Relaxed point defects in Gd2WO6 (P212121)

Each is one defect in a periodic cell, named by the atoms that it adds and removes. Nearby atoms may have rearranged, and its site needn't be the most stable one. Unless it was free, the lattice is the bulk crystal's, which may come from another functional.

One interstitial Mg atom (Gd16MgO48W8), relaxed in r2SCAN+U with the lattice free:
73
Lattice="-5.2441 -9.1716 -0.0377 -10.599 0.0633 0.0485 -5.2536 -0.0352 -9.9866" pbc="T T T"
O -9.165 -5.462 -10.002
O -17.097 -8.423 -9.911
O -11.848 -8.425 -9.908
Gd -15.757 -3.71 -9.71
O -10.123 -1.413 -9.68
Gd -10.669 -3.63 -9.64
O -15.509 -1.435 -9.637
O -19.923 -8.206 -9.282
O -14.607 -8.169 -9.293
Gd -18.234 -6.785 -8.719
Gd -13.024 -6.607 -8.591
W -10.744 -0.086 -8.431
W -5.532 -0.134 -8.433
O -12.19 -1.305 -8.157
O -16.718 -5.108 -8.135
O -6.983 -1.295 -8.125
Mg -7.724 -4.02 -7.986
O -11.481 -4.96 -7.942
O -9.461 -3.208 -7.68
O -14.76 -3.371 -7.631
O -16.837 -7.966 -7.36
O -11.501 -7.939 -7.376
O -8.711 -5.642 -6.965
O -4.398 -0.519 -7.024
O -9.642 -0.378 -6.975
O -14.115 -5.938 -6.724
W -15.65 -4.599 -6.515
W -10.392 -4.607 -6.501
Gd -13.41 -2.004 -6.217
O -6.72 -3.611 -6.145
Gd -8.19 -1.865 -6.082
O -11.875 -3.556 -5.564
Gd -10.423 -8.237 -5.328
Gd -15.683 -8.113 -5.334
O -16.33 -5.926 -5.301
O -10.904 -5.997 -5.232
O -9.3 -3.7 -5.066
O -14.651 -3.679 -4.992
O -11.897 -0.746 -4.866
Gd -7.84 -5.509 -4.758
O -6.599 -0.839 -4.796
O -8.281 -7.763 -4.722
Gd -13.096 -5.448 -4.665
O -13.549 -7.722 -4.613
O -3.802 -1.026 -4.3
O -9.149 -0.952 -4.168
Gd -10.792 -2.558 -3.683
Gd -5.363 -2.516 -3.585
W -7.62 -9.129 -3.507
W -12.949 -9.086 -3.382
O -11.452 -7.953 -3.157
O -16.771 -7.889 -3.161
O -6.983 -4.092 -3.04
O -12.325 -4.054 -2.819
O -8.851 -5.874 -2.664
O -14.289 -5.751 -2.556
O -6.938 -1.257 -2.264
O -12.224 -1.247 -2.318
O -8.742 -8.755 -2.072
O -14.036 -8.631 -1.969
O -9.538 -3.374 -1.859
O -4.167 -3.246 -1.703
W -8.054 -4.567 -1.6
W -13.421 -4.564 -1.439
Gd -10.293 -7.193 -1.286
Gd -5.09 -7.206 -1.253
O -12.026 -5.687 -0.756
O -6.637 -5.563 -0.755
O -7.56 -3.198 -0.29
Gd -2.729 -1.059 -0.35
Gd -8.091 -0.966 -0.26
O -9.153 -5.462 -0.145
O -2.181 -3.342 -0.014
